Relaxed crystal structures

MgPO4 (C2/m), no spin, relaxed in r2SCAN+U:
{"group": "C2/m", "cell": {"a": 4.908, "b": 8.46, "c": 7.028, "beta": 98.41}, "sites": [["Mg", "4g", 0, 0.1671, 0], ["P", "4i", 0.4509, 0, 0.7712], ["O", "4i", 0.165, 0, 0.8323], ["O", "4i", 0.369, 0, 0.5401], ["O", "8j", 0.1162, 0.3508, 0.8333]]}

FePO4 (C2), relaxed in r2SCAN+U:
{"group": "C2", "cell": {"a": 13.7, "b": 5.308, "c": 5.578, "beta": 103.98}, "sites": [["Fe", "4c", 0.2498, 0, 0.2032], ["P", "4c", 0.1291, 0.4934, 0.2168], ["O", "4c", 0.015, 0.3855, 0.1361], ["O", "4c", 0.1316, 0.7672, 0.1534], ["O", "4c", 0.1929, 0.3379, 0.0736], ["O", "4c", 0.1557, 0.422, 0.4868]]}

FePO4 (P-1), relaxed in r2SCAN+U:
{"group": "P-1", "cell": {"a": 5.717, "b": 5.563, "c": 4.815, "alpha": 107.98, "beta": 102.89, "gamma": 96.56}, "sites": [["Fe", "2i", 0.2818, 0.6623, 0.5631], ["P", "2i", 0.2128, 0.2372, 0.8882], ["O", "2i", 0.9617, 0.0906, 0.923], ["O", "2i", 0.0986, 0.3933, 0.7035], ["O", "2i", 0.3708, 0.4019, 0.2069], ["O", "2i", 0.3417, 0.0395, 0.7285]]}

MgPO4 (P-1), no spin, relaxed in r2SCAN+U:
{"group": "P-1", "cell": {"a": 5.638, "b": 5.46, "c": 4.888, "alpha": 108.36, "beta": 105.24, "gamma": 95.31}, "sites": [["Mg", "2i", 0.2776, 0.6441, 0.5559], ["P", "2i", 0.2127, 0.2323, 0.8863], ["O", "2i", 0.9589, 0.0904, 0.9209], ["O", "2i", 0.0932, 0.3941, 0.703], ["O", "2i", 0.3772, 0.4044, 0.2072], ["O", "2i", 0.3375, 0.0274, 0.7288]]}

FePO4 (C2), relaxed in r2SCAN+U:
{"group": "C2", "cell": {"a": 10.578, "b": 4.597, "c": 6.036, "beta": 93.24}, "sites": [["Fe", "4c", 0.1962, 0.5, 0.7462], ["P", "4c", 0.1041, 0.482, 0.2243], ["O", "4c", 0.0674, 0.2351, 0.0285], ["O", "4c", 0.983, 0.6247, 0.2801], ["O", "4c", 0.1951, 0.683, 0.1095], ["O", "4c", 0.176, 0.3027, 0.4044]]}

FePO4 (P-1), relaxed in r2SCANh:
{"group": "P-1", "cell": {"a": 5.278, "b": 5.323, "c": 6.321, "alpha": 74.28, "beta": 86.12, "gamma": 66.18}, "sites": [["Fe", "2i", 0.1937, 0.2514, 0.2081], ["P", "2i", 0.1737, 0.1252, 0.7325], ["O", "2i", 0.0696, 0.9584, 0.272], ["O", "2i", 0.0877, 0.3516, 0.8681], ["O", "2i", 0.241, 0.2565, 0.5031], ["O", "2i", 0.4266, 0.8679, 0.8528]]}

FePO4 (I41/amd), relaxed in r2SCAN+U:
{"group": "I4_1/amd", "origin": 2, "cell": {"a": 6.396, "c": 5.749}, "sites": [["Fe", "4a", 0, 0.75, 0.125], ["P", "4b", 0, 0.25, 0.375], ["O", "16h", 0, 0.0658, 0.2029]]}

FePO4 (I41md), relaxed in r2SCAN+U:
{"group": "I4_1md", "cell": {"a": 6.172, "c": 5.684}, "sites": [["Fe", "4a", 0, 0, 0], ["P", "4a", 0, 0, 0.4817], ["O", "8b", 0, 0.1863, 0.2816], ["O", "8b", 0, 0.1829, 0.7087]]}
